Relaxed structures: amorphous Si17Te50S33

A learned potential made each cell by melting and quenching, and DFT then relaxed it at 0 K.

A cell of the glass, with its volume free (33 S, 17 Si and 50 Te atoms), relaxed in r2SCAN+rVV10:
100
Lattice="14.845 0 0 0 14.845 0 0 0 14.845" pbc="T T T"
Si 2.925 3.571 0.069
Si 4.214 5.998 0.134
S 1.02 14.19 0.121
S 6.009 10.195 0.186
Si 2.202 1.03 0.637
Si 2.9 13.323 0.704
Te 13.09 11.729 0.788
S 3.721 7.735 1.237
S 1.276 2.841 1.252
S 4.518 4.281 1.329
Te 9.994 8.873 1.328
S 2.804 11.304 1.292
Te 9.089 5.685 1.528
Te 0.149 6.944 1.451
Te 7.586 12.941 1.545
S 3.496 0.037 2.037
Te 9.56 0.625 2.401
Te 7.779 3.292 2.435
Te 12.326 9.638 2.71
Te 10.57 12.837 2.772
Te 11.549 2.549 2.863
Te 13.35 5.605 3.143
Te 8.188 9.739 3.236
Te 5.891 12.677 3.683
Te 14.686 0.418 3.949
Te 13.297 12.944 3.994
Te 0.046 9.335 4.647
Te 5.174 5.873 4.702
Te 1.354 3.94 4.782
Te 6.705 0.219 4.901
Te 2.706 7.32 4.876
Te 12.281 7.549 4.876
Te 1.917 11.533 4.923
Te 8.125 3.823 5.065
Te 8.879 7.767 5.1
Te 11.067 3.453 5.362
Te 4.082 9.748 5.351
Te 9.235 12.585 5.581
Te 3.698 2.915 5.769
Te 9.877 0.382 6.294
Te 13.907 1.752 6.347
Te 2.911 0.221 6.389
Te 6.493 7.612 6.431
Te 11.363 11.213 6.695
Te 0.094 5.662 6.814
Si 5.294 14.603 6.981
Te 0.065 10.227 7.26
S 5.673 12.578 7.56
Te 12.29 14.793 7.611
Te 9.796 9.385 8.118
S 6.075 4.511 8.329
S 5.809 1.239 8.408
Te 2.524 6.141 8.49
Te 13.372 8.208 8.62
Te 13.335 4.181 8.685
Te 9.415 5.931 8.727
S 0.416 13.29 9.094
S 8.891 2.401 9.39
S 3.226 10.917 9.381
S 8.559 13.809 9.363
Si 4.781 12.404 9.505
Si 7.51 0.795 9.635
Si 7.776 4.223 9.567
Te 1.526 4.011 10.03
Si 2.137 12.56 10.149
Si 5.132 4.871 10.24
S 3.645 14.061 10.193
S 4.257 6.756 10.346
Te 11.559 5.631 10.526
Te 11.007 9.715 10.628
Te 0.369 8.182 10.727
S 3.776 3.327 10.797
S 6.188 11.705 10.943
Si 14.652 13.547 11.128
Si 7.55 13.352 11.206
S 11.638 1.898 11.388
S 6.86 4.48 11.468
S 6.757 0.45 11.621
S 12.6 13.226 11.564
S 0.017 0.708 11.823
Te 14.521 5.947 12.012
S 1.179 12.177 12.02
Si 12.804 0.389 12.291
Te 9.044 10.006 12.502
S 9.967 6.414 12.8
S 3.505 9.605 13.094
Te 9.084 12.7 13.078
Si 11.259 2.378 13.441
Te 13.491 9.968 13.435
S 9.223 2.915 13.71
S 2.647 5.278 13.718
S 3.353 1.802 13.842
S 5.79 6.798 13.762
S 4.283 13.138 13.89
Si 10.099 4.859 14.169
S 12.139 0.621 14.31
S 12.161 4.116 14.276
Te 12.915 7.498 14.404
Si 4.82 8.551 14.428
Si 4.157 11.12 14.459

A cell of the glass, with its volume free (33 S, 17 Si and 50 Te atoms), relaxed in r2SCAN+rVV10:
100
Lattice="14.8647 0 0 0 14.8647 0 0 0 14.8647" pbc="T T T"
S 7.907 1.465 0.446
S 4.296 1.779 0.494
Te 9.518 4.363 0.726
Te 11.152 6.668 0.827
S 0.163 0.904 1.132
S 5.863 13.493 1.116
Si 6.038 0.74 1.157
Te 6.256 5.189 1.301
Te 3.585 6.116 1.286
Te 13.141 9.129 1.331
Te 7.17 7.835 1.433
Si 11.728 13.083 1.422
S 11.613 0.342 1.753
S 10.062 11.914 2.046
S 13.591 12.707 2.377
Si 13.604 14.852 2.424
Si 3.856 1.437 2.576
Te 1.767 10.472 2.597
Te 13.961 5.006 2.783
Si 1.189 1.055 3.005
Te 14.662 7.674 3.126
S 2.796 14.507 3.059
S 5.884 1.307 3.248
S 2.381 2.828 3.266
Te 8.939 7.597 3.531
Te 4.073 9.387 3.627
Te 11.366 4.224 3.69
Te 3.365 6.748 3.957
Si 9.923 12.162 4.169
S 14.389 0.717 4.29
Te 7.436 12.291 4.517
Te 6.112 4.408 5.037
S 10.985 13.836 4.961
Te 8.732 2.999 5.179
S 10.917 10.592 5.244
Te 7.285 8.679 5.456
S 14.096 12.028 5.787
Te 11.576 5.981 6.015
Si 11.993 12.266 6
Te 3.87 12.9 6.235
Te 1.509 9.154 6.414
Te 6.605 6.301 6.834
S 7.696 12.764 6.886
Te 5.307 0.175 7.278
Te 9.706 4.326 7.307
Te 0.02 5.622 7.602
Si 14.015 12.537 7.873
Te 3.169 1.763 7.96
S 12.601 1.916 7.958
S 0.282 14.365 7.973
S 11.89 12.666 8.083
Te 2.673 5.621 8.194
Te 3.413 8.434 8.225
Te 14.332 9.019 8.242
Te 6.855 10.971 8.361
Te 4.084 11.597 8.624
Te 7.01 2.822 8.782
Te 9.784 9.702 8.833
S 9.535 0.249 9.025
Te 11.574 6.944 9.009
Si 14.049 0.876 9.151
S 0.044 11.221 9.243
Si 11.332 1.276 9.541
Te 8.598 7.313 9.846
Te 13.416 5.059 10.03
S 0.567 2.186 10.135
Si 2.36 0.981 10.197
Si 8.678 1.73 10.314
Te 6.07 5.015 10.27
S 12.748 0.11 10.649
S 10.456 2.859 10.7
Te 6.182 8.735 10.661
S 2.033 13.799 10.761
Si 9.861 10.493 11.244
S 10.513 12.544 11.18
Te 1.697 7.391 11.657
S 7.371 1.05 11.867
S 3.569 1.519 11.889
S 5.273 13.309 12.345
Si 3.379 14.29 12.338
Te 2.427 4.793 12.364
Te 7.546 10.4 12.404
Te 11.576 9.155 12.455
Te 8.715 4.669 12.942
Te 12.468 5.861 12.889
Te 5.922 4.839 13.119
Te 3.581 9.207 13.068
S 10.589 0.563 13.192
Si 10.436 13.287 13.175
Si 8.505 0.372 13.546
Te 13.456 3.429 13.67
Te 14.699 8.008 13.936
S 8.479 13.138 14.008
Te 9.4 8.442 14.233
S 12.04 12.434 14.267
Si 4.671 12.751 14.326
S 2.708 13.637 14.255
Te 1.402 10.219 14.592
Te 1.02 4.293 14.689
S 4.922 10.756 14.827

A cell of the glass, with its volume free (33 S, 17 Si and 50 Te atoms), relaxed in r2SCAN+rVV10:
100
Lattice="14.9031 0 0 0 14.9031 0 0 0 14.9031" pbc="T T T"
Te 0.289 13.168 0.166
Te 2.474 5.524 0.508
S 6.66 14.748 0.473
Te 8.081 9.176 0.589
Si 11.786 7.805 0.658
S 11.482 12.556 0.882
S 12.883 1.001 1.054
S 10.36 6.273 1.226
Si 13.131 13.814 1.45
S 10.331 3.206 1.84
Te 1.149 9.386 1.757
Te 2.401 0.34 2.131
Te 6.048 5.417 2.259
Te 3.312 7.614 2.286
Te 3.841 12.877 2.342
S 13.519 4.959 2.445
S 12.423 8.838 2.439
Si 11.383 4.943 2.516
Si 11.422 1.545 2.55
Te 5.497 9.629 2.667
Te 1.975 4.02 2.816
Te 8.908 10.635 2.758
S 10.128 14.83 3.059
Te 1.852 11.305 3.547
S 13.324 13.37 3.571
Te 4.568 3.519 3.757
Te 10.502 8.676 3.916
Te 5.756 0.411 4.048
Te 7.459 6.429 4.34
S 12.401 1.759 4.43
Si 11.755 14.614 4.439
Si 13.321 5.378 4.546
S 11.188 5.292 4.64
Te 1.211 0.169 4.651
S 7.49 1.911 4.852
Te 5.687 8.536 5.144
S 14.151 7.213 5.293
Te 7.072 13.17 5.402
Te 11.19 11.217 5.575
S 2.569 6.093 5.653
S 14.438 4.045 5.781
Te 3.229 1.367 6.148
Si 0.552 5.849 6.31
Te 3.924 11.113 6.285
Te 8.782 10.308 6.585
Te 11.146 13.882 6.734
Te 1.479 9.919 6.859
Te 7.545 2.002 7.267
Te 14.161 0.43 7.36
Si 2.948 5.933 7.726
Te 6.625 14.322 7.841
S 4.106 4.173 8.141
Te 1.376 1.901 8.241
S 7.428 5.703 8.203
S 0.921 5.953 8.42
S 4.301 7.358 8.597
Te 9.479 8.785 8.781
Te 14.022 12.874 8.823
Si 5.443 5.588 8.991
Te 4.725 11.379 9.014
Te 3.312 13.787 9.141
Te 13.707 9.458 9.438
Te 9.009 12.556 9.508
Te 1.539 9.623 9.671
S 12.179 4.934 9.753
Si 7.9 5.158 10.223
S 9.034 3.371 10.398
Te 10.828 10.633 10.5
Te 10.261 14.753 10.507
Te 1.078 13.277 10.689
S 5.93 5.057 11.002
Si 10.512 4.765 11.08
Te 13.963 1.721 11.172
S 9.242 6.479 11.249
S 2.832 2.889 11.398
Si 13.14 4.077 11.459
Te 6.68 9.111 11.865
Te 12.212 13.119 12.026
S 0.044 5.033 12.099
S 7.02 0.527 12.227
Si 0.877 3.068 12.229
Te 13.309 8.188 12.174
Te 5.337 11.646 12.222
Te 3.056 6.948 12.458
Te 1.248 9.333 12.826
S 11.519 4.222 12.859
Si 3.215 2.07 13.332
S 3.661 14.884 13.344
Te 13.875 11.103 13.63
S 8.759 12.511 13.63
Te 5.361 7.699 13.743
Si 5.593 0.771 13.798
Si 8.123 14.527 13.82
Te 10.403 9.157 13.937
Te 3.394 10.975 13.972
Si 10.662 13.424 14.025
S 5.017 2.799 14.198
S 9.986 0.553 14.257
S 1.348 2.5 14.256
S 13.537 7.196 14.621

A cell of the glass, with its volume free (33 S, 17 Si and 50 Te atoms), relaxed in r2SCAN+rVV10:
100
Lattice="14.7949 0 0 0 14.7949 0 0 0 14.7949" pbc="T T T"
S 14.429 9.6 0.059
Te 7.078 13.266 0.307
S 3.029 8.175 0.429
S 3.835 4.461 0.464
Si 10.826 5.938 0.828
Si 0.952 8.071 0.843
S 2.606 0.72 0.931
S 13.406 14.125 1.133
S 5.983 1.8 1.222
S 10.828 1.496 1.435
S 11.849 7.737 1.404
S 1.516 12.185 1.538
Si 11.683 3.45 1.623
S 6.767 8.133 1.834
Si 5.115 3.64 1.937
Te 10.182 12.406 1.909
Si 4.261 1.112 2.246
Si 2.365 13.965 2.364
Si 12.569 0.779 2.466
Si 14.625 13.034 2.533
S 10.326 4.817 2.568
Si 3.144 8.345 2.581
S 6.771 4.75 2.673
Te 13.814 2.918 2.833
S 1.03 8.215 2.966
S 4.178 10.04 3.149
Si 5.995 6.685 3.186
S 4.297 14.019 3.261
S 3.89 6.495 3.402
S 3.842 2.82 3.458
S 13.51 11.559 3.544
Si 7.629 8.855 3.654
S 9.755 8.887 3.684
Si 9.388 10.981 3.832
Si 11.719 12.721 3.846
S 0.846 14.41 3.801
S 7.272 10.929 4.067
S 12.179 14.736 4.396
Te 13.015 6.289 4.742
Te 7.549 0.921 4.879
S 6.898 7.375 4.988
Te 2.657 10.609 5.2
S 10.595 11.807 5.417
Te 13.425 8.767 5.78
Te 7.474 3.551 5.973
Te 0.883 3.027 6.13
Te 1.299 5.795 6.229
Te 6.297 14.07 6.542
Te 4.008 5.409 6.646
Te 11.52 5.502 7.115
Te 3.972 9.129 7.123
Te 0.494 11.565 7.087
Te 1.133 14.462 7.328
Te 10.386 14.762 7.532
Te 13.261 2.545 7.569
Te 8.338 9.385 7.908
Te 2.925 1.992 8.022
Te 12.002 8.043 8.127
Te 5.913 10.744 8.238
Te 7.706 6.721 8.471
Te 7.605 2.986 8.598
Te 8.346 13.382 8.557
Te 12.663 11.358 8.805
Te 2.711 12.85 8.91
Te 10.29 2.291 9.086
Te 4.186 4.847 9.323
Te 14.048 0.666 9.579
Te 4.479 0.184 9.81
Te 0.213 7.329 9.847
Te 5.419 7.284 10.008
Te 11.01 5.58 10.108
Te 14.547 10.39 10.72
Te 10.656 11.683 10.768
Te 13.593 4.879 10.885
S 4.025 10.663 10.897
S 8.855 8.18 11.597
S 7.369 11.448 11.63
Te 12.527 2.083 11.7
Te 2.313 7.374 11.664
Te 14.671 13.053 11.828
Te 1.89 3.061 12.113
Te 6.427 3.5 12.128
Te 3.362 0.699 12.319
Te 2.208 10.053 12.498
Si 5.444 10.97 12.455
Si 7.919 9.711 12.745
Te 12.068 13.062 12.731
S 12.075 7.905 12.761
Te 8.279 14.587 12.978
Te 8.67 2.467 13.399
Si 10.021 8.084 13.373
Te 14.615 2.026 13.535
S 5.989 9.188 13.494
Te 5.374 5.466 13.672
Te 4.595 12.745 14.024
S 9.399 9.925 14.275
S 9.17 6.411 14.409
S 11.994 4.483 14.583
Si 13.206 7.868 14.568
S 14.754 6.397 14.753

A cell of the glass, with its volume free (33 S, 17 Si and 50 Te atoms), relaxed in r2SCAN+rVV10:
100
Lattice="14.8642 0 0 0 14.8642 0 0 0 14.8642" pbc="T T T"
Te 1.136 8.797 0.444
Te 13.933 6.792 0.561
Te 0.044 2.35 0.676
S 9.677 1.038 0.777
Si 6.378 12.206 0.929
S 10.901 12.572 1.128
S 6.789 14.274 1.053
Te 1.694 4.547 1.323
Te 4.284 3.496 1.444
S 5.438 8.146 1.488
S 7.845 10.833 1.694
S 2.671 14.402 1.763
Te 12.181 8.276 2.146
S 4.703 11.531 2.067
Si 10.455 14.435 2.08
Te 10.106 4.628 2.236
S 14.417 12.706 2.226
Te 3.351 7.392 2.427
Te 8.562 2.381 2.475
Si 9.488 11.856 2.588
S 12.205 0.581 2.766
Si 3.968 13.263 3.051
Si 1.26 13.622 3.133
S 9.14 13.712 3.607
Si 13.451 13.979 3.643
Te 6.925 5.262 3.713
Te 8.393 7.897 3.727
Te 13.771 3.212 4.082
Te 0.235 9.793 4.223
Te 10.32 10.171 4.243
S 0.274 0.189 4.369
S 2.498 12.41 4.369
Te 5.576 14.705 4.353
Te 1.243 4.597 4.487
Te 3.679 1.857 4.619
Te 13.311 7.639 4.593
Te 11.457 4.717 4.677
Te 4.477 6.064 4.766
S 12.527 12.729 5.095
Te 5.968 8.902 5.543
Te 2.092 8.494 5.898
S 11.268 1.165 6.056
Te 8.883 6.438 6.066
Si 11.956 14.09 6.636
Te 7.991 10.546 6.69
S 7.908 1.485 7.044
Te 2.226 1.019 7.052
Te 0.562 4.105 7.398
Si 9.797 0.624 7.501
Te 3.975 3.102 7.618
Te 4.062 9.757 7.563
S 10.152 13.383 7.553
Te 14.719 8.028 7.686
Te 10.271 8.354 7.667
Te 12.626 4.345 7.874
S 13.556 14.578 7.961
Te 4.533 13.785 8.184
S 12.81 11.092 8.309
Te 6.391 6.035 8.387
S 1.194 12.178 8.563
Si 14.047 12.735 8.947
Si 8.236 2.328 9.003
Te 8.769 4.783 9.148
Te 1.41 6.173 9.067
Te 12.242 6.762 9.11
Te 6.698 10.181 9.168
S 10.111 1.419 9.463
Si 2.425 13.648 9.631
S 1.495 0.659 9.697
Te 6.491 12.851 9.881
S 6.575 1.678 10.158
Te 3.255 3.579 10.364
Si 12.181 11.184 10.352
S 10.052 11.326 10.513
Te 4.865 5.857 10.688
S 13.4 12.807 10.998
Te 1.499 9.192 11.053
Te 3.679 10.872 11.128
Te 14.101 2.816 11.285
S 9.213 7.815 11.341
S 12.425 9.417 11.561
S 2.723 13.021 11.647
Si 10.298 9.608 11.768
Te 14.014 5.394 12.051
Si 7.221 1.506 12.198
Te 10.897 2.94 12.518
S 8.4 14.616 12.613
S 6.189 8.432 12.995
S 5.388 0.85 13.112
Te 1.09 1.689 13.108
Te 2.359 7.626 13.142
Te 8.201 3.609 13.167
Si 8.313 8.259 13.23
Te 11.737 5.325 13.711
S 9.511 9.964 13.717
S 6.12 12.084 13.663
Si 6.672 14.143 13.782
Te 4.995 4.857 13.98
Si 6.142 7.042 14.653
S 8.293 6.859 14.844

A cell of the glass, with its volume free (33 S, 17 Si and 50 Te atoms), relaxed in r2SCAN+rVV10:
100
Lattice="14.8261 0 0 0 14.8261 0 0 0 14.8261" pbc="T T T"
Te 1.266 3.773 0.133
S 10.011 11.639 0.234
S 9.26 0.046 0.396
S 9.158 3.662 0.441
Te 12.758 5.779 0.381
Si 8.088 1.805 0.554
Te 12.721 1.328 0.726
Si 9.505 9.678 0.819
Te 5.074 13.483 1.06
S 4.939 3.708 1.218
Te 2.533 10.426 1.495
Te 14.764 14.543 1.772
Si 2.953 3.237 1.947
S 11.052 8.814 2.058
Te 13.164 12.256 2.135
S 7.875 9.426 2.166
S 2.606 1.258 2.323
Si 8.811 0.071 2.482
S 7.165 1.446 2.452
S 5.65 6.863 2.479
Te 13.719 4.112 2.665
Te 0.162 7.332 2.91
Si 4.957 4.9 2.957
Te 2.167 12.601 3.204
Si 6.248 12.848 3.196
S 8.399 12.942 3.226
Si 9.37 8.476 3.327
S 9.043 6.378 3.545
Te 2.53 8.542 3.466
S 2.954 4.622 3.614
Te 10.712 1.23 3.688
S 5.728 10.917 3.962
Si 6.976 6.41 4.07
Te 14.693 11.611 4.386
S 6.37 4.427 4.513
Te 12.311 4.989 4.832
S 5.438 14.024 4.81
Te 14.679 1.728 5.183
S 9.689 9.416 5.231
Te 13.24 7.687 5.305
Te 11.477 13.35 5.512
S 6.6 7.794 5.65
Si 5.203 12.081 5.663
Te 2.234 0.364 5.787
Te 9.092 1.824 5.932
Si 8.533 8.131 6.486
S 3.323 11.548 6.534
Te 8.778 14.081 6.879
Te 13.039 0.542 6.971
S 9.533 6.346 7.135
Te 0.357 8.183 7.247
Te 11.97 11.125 7.205
S 6.424 11.619 7.36
Te 6.458 0.926 7.691
Te 1.942 3.643 7.808
Si 4.58 10.841 8.119
S 4.368 8.736 8.378
S 8.194 8.999 8.405
Te 1.936 14.777 8.502
Te 0.747 12.282 8.946
Te 12.723 4.635 9.013
Si 8.633 6.993 8.974
Te 14.504 2.579 9.178
Te 2.192 5.924 9.187
Te 12.839 12.695 9.287
Te 13.611 8.641 9.448
S 7.022 5.686 9.509
Te 9.569 12.748 9.753
S 4.18 11.434 10.132
Te 6.148 14.701 10.202
Si 4.055 9.314 10.418
Te 4.771 2.233 10.842
S 9.715 6.961 10.795
Te 9.277 0.375 10.936
Te 12.077 0.917 11.232
Te 13.734 6.201 11.157
Si 8.213 5.501 11.26
S 2.231 8.651 11.295
S 9.179 3.638 11.594
S 10.611 11.232 11.602
Te 3.089 5.038 11.711
S 5.401 8.392 11.798
Te 14.761 11.46 12.179
Si 3.58 7.407 12.447
Te 7.083 12.002 12.489
Te 12.456 8.316 12.825
Te 1.103 0.672 12.95
Te 12.695 4.009 13.105
S 7.146 5.649 13.104
Te 2.077 12.878 13.099
Si 9.243 10.94 13.162
Te 3.781 1.336 13.25
Si 8.097 3.764 13.422
Te 12.825 14.306 13.436
S 6.912 2.003 13.638
S 8.968 8.874 13.762
S 3.425 7.431 14.533
Te 13.974 9.926 14.46
Te 5.424 11.098 14.515
Te 0.932 6.557 14.789
